Relaxed structures from a DFT study of interstitial H in amorphous In-Ga-Zn oxide (In:Ga:Zn = 2:3:1)

They can include metastable forms and reference structures, such as a clean host or a free molecule. Learned potentials proposed many of the starting structures, and made any amorphous part.

A periodic cell (Ga36HIn24O102Zn12, charge -1), relaxed in r2SCAN:
175
Lattice="12.9451 0 0 0 12.9451 0 0 0 12.9451" pbc="T T T"
Ga 3.481 9.22 0.047
O 0.452 1.345 0.212
In 0.046 3.467 0.204
O 10.273 9.204 0.321
O 5.724 0.11 0.395
Zn 5.043 3.342 0.412
O 11.979 5.307 0.413
In 2.806 5.773 0.397
O 6.949 3.452 0.521
In 7.798 0.3 0.622
O 0.71 11.618 0.576
Ga 12.726 6.947 0.7
O 9.242 1.881 0.896
O 6.488 6.454 0.933
O 1.691 4.156 1.297
O 3.917 2.061 1.423
O 0.011 9.295 1.426
O 6.95 9.298 1.408
In 1.941 0.639 1.462
O 4.248 4.809 1.534
O 1.455 6.992 1.57
In 8.12 7.562 1.692
In 10.995 1.148 1.823
O 8.903 5.365 1.871
O 3.127 9.458 1.895
O 11.838 3.026 1.991
Ga 10.951 8.965 2.028
O 8.485 11.818 2.008
Ga 7.819 2.915 2.093
O 11.607 7.197 2.172
In 10.933 5.068 2.314
Ga 12.832 11.23 2.252
In 5.182 0.567 2.414
Ga 3.038 3.426 2.388
O 7.115 1.282 2.475
Ga 1.472 8.756 2.537
Ga 7.198 10.629 2.633
O 11.101 10.737 2.584
Zn 5.555 5.79 2.683
O 12.723 0.096 2.754
O 3.185 12.552 2.808
O 9.427 8.481 2.997
Ga 3.785 10.773 3.044
O 5.53 11.375 2.986
O 1.828 2.053 3.164
O 6.589 4.104 3.37
Zn 0.904 6.008 3.399
O 1.096 10.458 3.41
O 9.056 3.395 3.458
Zn 0.113 2.998 3.56
Ga 8.259 5.144 3.733
O 7.255 6.722 3.686
O 10.384 0.806 3.81
In 9.684 11.77 3.807
O 12.36 4.835 3.89
O 3.769 3.72 4.039
O 1.113 7.811 4.068
H 2.016 5.143 4.161
O 8.153 10.456 4.237
O 4.586 6.465 4.302
O 4.974 1.425 4.409
O 9.854 5.937 4.525
Ga 12.349 0.201 4.644
In 2.853 0.924 4.748
Ga 5.519 3.253 4.66
Ga 9.705 7.793 4.663
O 3.331 10.261 4.796
In 9.043 2.021 5.031
Ga 3.451 5.271 5.09
O 12.642 1.934 5.158
O 11.244 8.711 5.235
Ga 1.564 10.814 5.151
O 11.303 11.757 5.286
O 1.174 12.589 5.298
O 8.039 0.225 5.421
O 5.896 9.169 5.438
Ga 0.065 8.119 5.51
In 6.113 7.098 5.556
In 11.352 5.01 5.861
Ga 7.561 9.915 5.864
O 6.934 2.686 5.956
O 8.418 8.12 5.997
Ga 4.718 10.573 6.036
O 4.063 12.505 6.085
In 5.992 0.645 6.163
O 10.099 3.358 6.207
O 4.859 4.227 6.185
O 12.746 6.596 6.419
O 0.74 9.681 6.396
O 6.42 11.386 6.477
O 2.431 2.026 6.606
O 7.392 5.546 6.575
O 2.622 6.004 6.593
Ga 0.586 2.348 6.716
In 11.337 10.274 6.703
O 0.14 4.099 6.87
O 9.051 10.667 7.054
Ga 8.504 12.503 7.097
Ga 6.567 4.027 7.334
O 9.912 0.689 7.389
Ga 8.549 6.744 7.362
Ga 1.054 5.566 7.534
O 10.254 6.111 7.485
Zn 3.688 3.357 7.628
O 5.435 7.279 7.649
Zn 3.137 0.383 7.697
O 4.901 1.56 7.842
O 4.376 10.152 7.857
In 9.874 2.687 8.132
Zn 3.781 6.45 8.086
O 12.939 1.429 8.179
O 11.083 8.791 8.31
O 7.214 0.009 8.382
In 2.375 9.767 8.438
Zn 5.771 11.425 8.421
O 2.156 11.829 8.393
O 11.88 11.371 8.515
O 7.885 3.221 8.646
O 5.205 4.467 8.651
Ga 11.404 6.897 8.691
Zn 0.491 12.574 8.746
O 2.417 4.593 8.766
O 8.085 7.76 8.805
O 0.225 6.436 9.009
In 9.014 9.612 9.019
Zn 10.607 12.783 9.007
O 11.224 3.984 9.126
O 3.002 7.878 9.238
In 6.061 8.374 9.237
O 7.001 10.282 9.411
O 0.66 9.334 9.584
Ga 4.965 1.361 9.671
O 3.136 1.529 9.734
Ga 11.9 9.929 9.763
O 10.496 1.479 9.956
In 12.414 2.401 9.956
O 9.507 11.537 10.007
Ga 7.753 2.72 10.435
In 7.575 12.303 10.368
O 5.347 12.623 10.417
Ga 5.285 4.394 10.452
O 10.716 6.438 10.463
In 1.312 7.575 10.518
Ga 2.264 4.406 10.57
O 0.42 0.387 10.658
O 5.903 2.627 10.681
Ga 10.573 4.62 10.74
O 10.3 9.225 10.681
O 1.211 2.989 11.137
Ga 2.036 1.244 11.151
O 8.86 4.013 11.226
O 6.327 5.618 11.285
O 6.209 8.463 11.319
O 8.127 1.155 11.362
O 12.182 10.872 11.495
O 3.838 4.248 11.591
O 1.615 5.818 11.591
O 11.422 3.224 11.743
Zn 10.018 1.734 11.923
Ga 10.435 7.777 11.862
O 1.936 9.16 12.034
O 12.454 7.952 12.084
In 9.998 10.937 12.138
Ga 4.561 12.349 12.139
Ga 5.707 7.036 12.318
O 7.9 11.398 12.262
Ga 12.689 12.683 12.288
O 2.922 0.22 12.394
Zn 6.581 9.951 12.55
O 4.64 10.543 12.503
Ga 0.313 9.78 12.589
O 8.975 6.983 12.664
In 7.947 5.157 12.767
O 3.986 7.448 12.788
O 10.892 12.902 12.817

A periodic cell (Ga36HIn24O102Zn12, charge -1), relaxed in HSE06:
175
Lattice="12.9451 0 0 0 12.9451 0 0 0 12.9451" pbc="T T T"
Ga 3.477 9.21 0.037
O 0.544 1.347 0.176
In 0.052 3.45 0.195
O 10.277 9.214 0.302
O 5.726 0.068 0.423
Zn 5.053 3.351 0.412
O 12.023 5.298 0.411
In 2.792 5.766 0.37
O 6.958 3.47 0.539
In 7.79 0.285 0.635
O 0.698 11.61 0.565
Ga 12.738 6.952 0.687
O 9.222 1.856 0.904
O 6.508 6.436 0.951
O 1.7 4.146 1.279
In 2.002 0.659 1.444
O 3.93 2.061 1.42
O 0.012 9.278 1.402
O 6.963 9.29 1.44
O 4.244 4.822 1.501
O 1.46 6.983 1.559
In 8.121 7.552 1.704
In 10.949 1.15 1.853
O 8.933 5.339 1.874
O 3.128 9.453 1.882
O 11.838 3.001 1.965
Ga 10.949 8.951 2.004
O 8.478 11.815 2.023
Ga 7.808 2.903 2.101
O 11.599 7.191 2.138
Ga 12.831 11.239 2.233
In 10.96 5.069 2.273
In 5.182 0.56 2.428
Ga 3.046 3.434 2.371
O 7.097 1.276 2.464
Ga 1.469 8.754 2.513
O 11.117 10.71 2.578
O 12.673 0.094 2.746
Zn 5.548 5.769 2.699
Ga 7.194 10.631 2.653
O 3.194 12.549 2.792
O 9.435 8.467 2.991
Ga 3.777 10.767 3.031
O 5.523 11.366 2.994
O 1.843 2.047 3.151
O 6.591 4.107 3.386
Zn 0.908 6.01 3.414
O 1.108 10.466 3.367
Zn 0.11 2.98 3.544
O 9.031 3.365 3.473
Ga 8.278 5.129 3.719
O 7.283 6.712 3.687
O 10.34 0.781 3.82
In 9.713 11.731 3.785
O 12.35 4.825 3.856
O 3.781 3.771 4
O 1.081 7.828 4.043
H 2.007 5.147 4.222
O 8.164 10.463 4.247
O 4.618 6.476 4.338
O 4.953 1.448 4.402
O 9.844 5.93 4.547
Ga 12.352 0.186 4.638
In 2.837 0.92 4.733
Ga 5.499 3.269 4.67
Ga 9.688 7.785 4.661
O 3.317 10.252 4.776
In 9.039 2.009 5.046
O 12.647 1.916 5.146
Ga 3.472 5.285 5.115
Ga 1.548 10.796 5.116
O 11.211 8.701 5.25
O 11.298 11.751 5.278
O 1.172 12.572 5.268
O 5.895 9.173 5.443
O 7.984 0.269 5.466
In 6.165 7.117 5.548
Ga 0.036 8.114 5.493
In 11.356 5.002 5.842
Ga 7.551 9.932 5.868
O 6.886 2.704 5.98
O 8.394 8.11 5.999
Ga 4.7 10.587 6.01
O 4.05 12.512 6.022
In 5.957 0.655 6.159
O 10.103 3.345 6.206
O 4.805 4.231 6.185
O 0.674 9.699 6.342
O 12.756 6.576 6.377
O 6.403 11.392 6.467
O 2.418 2.013 6.585
O 7.371 5.557 6.613
O 2.612 6.058 6.601
Ga 0.582 2.349 6.708
In 11.364 10.277 6.694
O 0.137 4.101 6.829
O 9.035 10.67 7.053
Ga 8.476 12.505 7.107
O 9.886 0.685 7.398
Ga 6.57 4.016 7.353
Ga 8.575 6.73 7.354
Ga 1.048 5.552 7.532
O 10.277 6.109 7.473
Zn 3.148 0.374 7.653
Zn 3.665 3.382 7.654
O 5.504 7.34 7.701
O 4.312 10.221 7.81
O 4.872 1.475 7.87
Zn 3.73 6.797 7.938
In 9.891 2.679 8.13
O 12.922 1.459 8.178
O 11.089 8.806 8.306
Zn 5.797 11.354 8.413
O 2.145 11.901 8.448
O 7.211 12.898 8.417
In 2.392 9.874 8.546
O 11.871 11.381 8.51
O 7.916 3.199 8.651
O 5.234 4.367 8.656
O 2.325 4.518 8.735
Ga 11.392 6.906 8.698
O 8.193 7.728 8.832
Zn 0.46 12.614 8.763
O 0.221 6.473 8.98
In 9.043 9.628 9
Zn 10.584 12.785 9.01
O 11.221 3.976 9.133
O 2.975 7.979 9.26
In 6.218 8.265 9.343
O 7.021 10.223 9.418
O 0.654 9.366 9.597
Ga 4.952 1.348 9.705
O 3.153 1.61 9.834
Ga 11.894 9.947 9.761
O 10.509 1.484 9.954
In 12.413 2.412 9.963
O 9.503 11.532 10.018
Ga 7.767 2.704 10.435
In 7.571 12.29 10.387
O 5.356 12.615 10.449
Ga 2.261 4.395 10.54
Ga 5.295 4.37 10.45
O 10.721 6.43 10.466
In 1.288 7.588 10.502
O 0.416 0.407 10.671
O 5.925 2.611 10.699
Ga 10.565 4.611 10.739
O 10.306 9.225 10.671
O 1.181 3.016 11.146
Ga 2.021 1.266 11.205
O 8.851 4.021 11.225
O 6.316 5.617 11.286
O 8.141 1.141 11.362
O 6.264 8.426 11.386
O 1.648 5.839 11.547
O 12.174 10.882 11.494
O 3.832 4.257 11.558
O 11.41 3.223 11.752
Zn 10.024 1.718 11.927
Ga 10.434 7.781 11.854
O 1.933 9.164 12.025
O 12.453 7.949 12.073
In 10.009 10.94 12.127
Ga 4.568 12.33 12.152
O 7.918 11.394 12.27
Ga 12.697 12.693 12.297
O 2.934 0.197 12.403
Ga 5.7 7.006 12.356
O 4.647 10.518 12.49
Ga 0.312 9.786 12.576
Zn 6.593 9.95 12.589
O 8.999 6.968 12.69
In 7.957 5.155 12.77
O 3.986 7.44 12.795
O 10.91 12.912 12.833

A periodic cell (Ga36HIn24O102Zn12, charge -1), relaxed in r2SCAN:
175
Lattice="12.9451 0 0 0 12.9451 0 0 0 12.9451" pbc="T T T"
In 12.941 3.467 0.159
In 2.826 5.763 0.201
O 0.23 1.277 0.319
O 10.258 9.182 0.315
O 11.872 5.275 0.389
O 5.711 0.11 0.486
O 0.772 11.577 0.545
In 7.8 0.211 0.642
O 7.133 3.46 0.565
Ga 12.72 6.875 0.645
O 9.368 1.749 0.894
O 6.454 6.468 0.867
O 1.763 4.049 0.996
Zn 5.362 3.517 1.095
O 0.078 9.239 1.41
In 1.823 0.575 1.52
O 1.442 6.87 1.528
H 3.836 8.837 1.494
O 6.85 9.306 1.463
In 8.085 7.608 1.615
In 11.232 1.085 1.712
O 4.164 4.954 1.65
O 4.088 2.27 1.753
O 8.883 5.409 1.844
Ga 8.133 2.753 1.962
O 11.855 3.046 2.025
Ga 10.95 8.912 2.006
O 8.47 11.741 2.021
O 11.619 7.173 2.146
O 3.293 9.231 2.197
Ga 12.937 11.096 2.226
In 10.903 5.081 2.327
Ga 2.863 3.553 2.397
In 5.202 0.601 2.493
O 7.17 1.29 2.47
Ga 1.507 8.599 2.512
O 11.189 10.665 2.572
Zn 5.472 6.008 2.71
Ga 7.158 10.615 2.709
O 3.19 12.549 2.833
O 12.836 12.916 2.763
O 9.387 8.474 2.942
O 5.524 11.409 3.102
O 1.826 2.047 3.159
Ga 3.779 10.774 3.175
Zn 0.889 5.892 3.303
O 1.273 10.369 3.348
O 6.414 4.219 3.405
O 8.998 3.405 3.464
Zn 0.103 3.02 3.631
Ga 8.15 5.151 3.642
O 7.188 6.779 3.65
O 10.443 0.746 3.672
In 9.749 11.694 3.722
O 2.285 4.645 3.833
O 12.305 4.845 3.912
O 1.104 7.663 4.056
O 4.509 6.6 4.339
O 8.183 10.457 4.268
O 4.894 1.598 4.433
O 9.74 5.905 4.489
Ga 12.379 0.115 4.631
Ga 9.581 7.763 4.613
In 2.809 0.848 4.749
Ga 5.613 3.316 4.763
O 3.325 10.248 4.923
In 9.226 1.938 4.954
O 12.605 1.857 5.141
Ga 3.308 5.481 5.116
O 11.119 8.64 5.166
Ga 1.53 10.703 5.176
O 11.249 11.746 5.267
O 1.163 12.495 5.29
O 7.987 0.35 5.433
Ga 12.889 8.028 5.416
O 5.895 9.263 5.459
In 6.093 7.18 5.561
O 4.348 4.118 5.827
In 11.247 5.018 5.843
Ga 7.574 9.953 5.899
O 8.325 8.098 5.981
O 4.116 12.52 6.046
O 6.82 2.787 6.09
Ga 4.719 10.613 6.135
In 5.964 0.706 6.162
O 10.061 3.328 6.2
O 0.468 9.638 6.203
O 12.589 6.579 6.442
O 6.492 11.466 6.52
O 2.378 1.962 6.572
O 7.324 5.548 6.628
O 2.449 6.201 6.579
Ga 0.548 2.318 6.697
In 11.332 10.217 6.651
O 0.079 4.067 6.756
O 9.042 10.669 7.068
Ga 8.449 12.51 7.079
O 9.921 0.639 7.339
Ga 8.469 6.776 7.396
Ga 6.77 4.005 7.516
Ga 0.957 5.512 7.501
O 10.143 6.071 7.512
Zn 3.64 3.361 7.556
O 5.336 7.318 7.562
Zn 3.156 0.423 7.702
O 4.878 1.527 7.851
Zn 3.59 6.749 8.018
O 4.532 10.178 7.985
In 9.94 2.606 8.125
O 12.889 1.392 8.151
O 11.061 8.76 8.284
O 2.176 11.867 8.292
O 7.256 0.088 8.446
O 5.222 4.358 8.511
O 11.891 11.327 8.487
Zn 5.857 11.538 8.459
O 2.254 4.457 8.633
Ga 11.364 6.88 8.634
O 7.998 3.205 8.721
Zn 0.491 12.536 8.673
O 7.942 7.835 8.782
O 0.173 6.39 8.976
In 9.001 9.617 9.04
Zn 10.609 12.713 8.956
O 11.257 3.932 9.109
In 5.887 8.544 9.114
In 2.803 10.208 9.384
O 0.749 9.313 9.531
O 7.028 10.338 9.474
O 3.232 7.696 9.618
Ga 4.99 1.4 9.693
O 3.166 1.554 9.746
Ga 11.975 9.869 9.709
O 10.517 1.403 9.929
In 12.43 2.339 9.955
O 9.514 11.538 10.036
Ga 5.248 4.461 10.349
O 10.684 6.41 10.428
In 7.59 12.309 10.416
Ga 7.758 2.733 10.518
Ga 2.145 4.43 10.455
In 1.256 7.515 10.457
O 5.361 12.697 10.508
O 5.911 2.712 10.646
O 0.491 0.344 10.659
Ga 10.588 4.592 10.71
O 10.33 9.208 10.65
Ga 2.077 1.264 11.145
O 1.193 2.951 11.125
O 8.877 4.032 11.24
O 6.351 5.646 11.201
O 5.828 8.601 11.274
O 8.128 1.159 11.425
O 3.746 4.511 11.365
O 12.245 10.803 11.47
O 1.392 5.742 11.553
O 11.398 3.165 11.713
Ga 3.728 9.172 11.681
Ga 10.436 7.759 11.829
Zn 10.059 1.619 11.88
O 12.392 7.912 12.078
O 1.909 8.902 12.086
In 10.015 10.886 12.102
Ga 5.657 7.019 12.234
Ga 4.531 12.393 12.219
Ga 12.71 12.587 12.236
O 7.892 11.359 12.288
O 2.929 0.389 12.518
O 8.897 7.059 12.588
Ga 0.369 9.699 12.559
Zn 6.469 10.022 12.636
O 4.553 10.597 12.633
In 7.955 5.211 12.718
O 3.972 7.507 12.736
O 10.9 12.8 12.751

A periodic cell (Ga36HIn24O102Zn12, charge -1), relaxed in HSE06:
175
Lattice="12.9451 0 0 0 12.9451 0 0 0 12.9451" pbc="T T T"
In 12.939 3.45 0.167
In 2.824 5.769 0.183
O 0.229 1.273 0.332
O 10.261 9.198 0.302
O 11.899 5.259 0.407
O 5.71 0.099 0.496
In 7.792 0.204 0.648
O 7.154 3.489 0.589
Ga 12.726 6.867 0.637
O 0.771 11.585 0.555
O 9.367 1.725 0.898
O 6.46 6.482 0.858
O 1.768 4.046 0.972
Zn 5.392 3.559 1.155
O 0.079 9.239 1.398
In 1.802 0.549 1.527
O 1.443 6.871 1.515
H 3.829 8.867 1.479
O 6.875 9.316 1.468
O 4.155 4.987 1.642
In 8.074 7.603 1.631
In 11.225 1.078 1.718
O 4.119 2.302 1.786
O 8.897 5.401 1.857
Ga 8.147 2.739 1.958
O 11.843 3.03 2.021
Ga 10.941 8.901 1.988
O 8.473 11.752 2.027
O 11.619 7.173 2.127
O 3.297 9.233 2.198
Ga 12.934 11.082 2.218
In 10.911 5.087 2.311
O 7.157 1.292 2.447
Ga 2.857 3.557 2.377
In 5.198 0.612 2.488
Ga 1.507 8.597 2.496
O 11.195 10.64 2.579
Zn 5.458 6.021 2.729
Ga 7.163 10.629 2.709
O 3.193 12.552 2.826
O 12.816 12.9 2.763
O 9.391 8.454 2.94
O 1.828 2.038 3.144
O 5.525 11.416 3.088
Ga 3.787 10.78 3.17
Zn 0.884 5.893 3.303
O 1.274 10.363 3.335
O 6.394 4.229 3.421
O 8.967 3.389 3.477
Zn 0.092 3.005 3.628
Ga 8.147 5.145 3.636
O 7.185 6.773 3.649
O 10.428 0.732 3.668
In 9.771 11.677 3.707
O 2.289 4.652 3.813
O 12.291 4.838 3.895
O 1.086 7.67 4.037
O 8.193 10.475 4.266
O 4.896 1.592 4.435
O 4.518 6.596 4.379
O 9.727 5.9 4.507
Ga 12.398 0.095 4.633
Ga 9.585 7.755 4.616
In 2.813 0.849 4.74
Ga 5.597 3.316 4.771
O 3.335 10.254 4.914
In 9.246 1.93 4.951
O 12.615 1.835 5.142
Ga 3.302 5.469 5.114
O 11.113 8.636 5.183
Ga 1.538 10.688 5.156
O 11.257 11.737 5.263
O 1.181 12.479 5.268
Ga 12.882 8.024 5.407
O 7.972 0.396 5.465
O 5.908 9.277 5.46
In 6.104 7.2 5.567
O 4.311 4.094 5.819
In 11.244 5.011 5.837
Ga 7.584 9.968 5.893
O 8.322 8.102 5.973
O 4.122 12.52 6.029
O 6.781 2.803 6.112
Ga 4.728 10.622 6.131
In 5.952 0.72 6.164
O 10.076 3.31 6.201
O 0.468 9.634 6.183
O 12.598 6.556 6.403
O 6.503 11.482 6.515
O 2.369 1.939 6.562
O 2.44 6.187 6.573
Ga 0.544 2.309 6.702
O 0.072 4.056 6.744
O 7.313 5.565 6.656
In 11.343 10.217 6.651
O 9.04 10.677 7.071
Ga 8.435 12.518 7.084
O 9.911 0.638 7.352
Ga 8.477 6.787 7.391
Ga 6.77 4.013 7.53
Ga 0.946 5.501 7.496
O 10.149 6.085 7.505
Zn 3.627 3.357 7.565
O 5.358 7.357 7.569
Zn 3.155 0.403 7.685
O 4.872 1.483 7.87
Zn 3.587 6.825 7.957
O 4.538 10.194 7.974
In 9.936 2.599 8.124
O 12.905 1.393 8.167
O 11.061 8.769 8.284
O 2.186 11.866 8.334
O 7.264 0.078 8.469
O 5.222 4.344 8.519
O 11.892 11.326 8.487
Zn 5.871 11.536 8.454
O 2.213 4.425 8.629
Ga 11.349 6.886 8.647
O 8.009 3.208 8.723
Zn 0.498 12.533 8.704
O 7.966 7.853 8.774
O 0.16 6.406 8.952
In 9.011 9.632 9.035
Zn 10.604 12.71 8.958
O 11.244 3.915 9.113
In 5.925 8.552 9.127
In 2.823 10.192 9.383
O 7.043 10.341 9.473
O 3.184 7.711 9.563
O 0.74 9.322 9.552
Ga 4.986 1.391 9.71
Ga 11.971 9.872 9.709
O 3.174 1.573 9.783
O 10.53 1.402 9.93
In 12.427 2.339 9.959
O 9.513 11.536 10.046
Ga 2.136 4.425 10.448
Ga 5.245 4.452 10.354
O 10.676 6.403 10.431
In 1.258 7.516 10.433
In 7.592 12.312 10.426
Ga 7.762 2.736 10.517
O 5.366 12.698 10.531
O 5.92 2.711 10.637
O 10.33 9.209 10.644
O 0.495 0.347 10.681
Ga 10.579 4.583 10.705
O 1.179 2.952 11.125
Ga 2.076 1.272 11.164
O 8.87 4.04 11.243
O 6.345 5.635 11.21
O 3.736 4.52 11.346
O 5.869 8.591 11.268
O 8.133 1.163 11.42
O 1.403 5.757 11.533
O 12.24 10.802 11.479
O 11.398 3.17 11.714
Ga 3.705 9.195 11.682
Ga 10.43 7.764 11.827
Zn 10.063 1.611 11.879
O 12.375 7.901 12.081
O 1.894 8.89 12.089
In 10.017 10.892 12.096
Ga 5.659 7.023 12.226
Ga 4.527 12.391 12.232
Ga 12.712 12.582 12.246
O 7.9 11.368 12.289
O 2.927 0.392 12.536
Ga 0.35 9.674 12.543
O 8.919 7.049 12.619
Zn 6.473 10.017 12.638
O 4.556 10.594 12.639
In 7.955 5.221 12.719
O 3.97 7.506 12.695
O 10.906 12.792 12.76
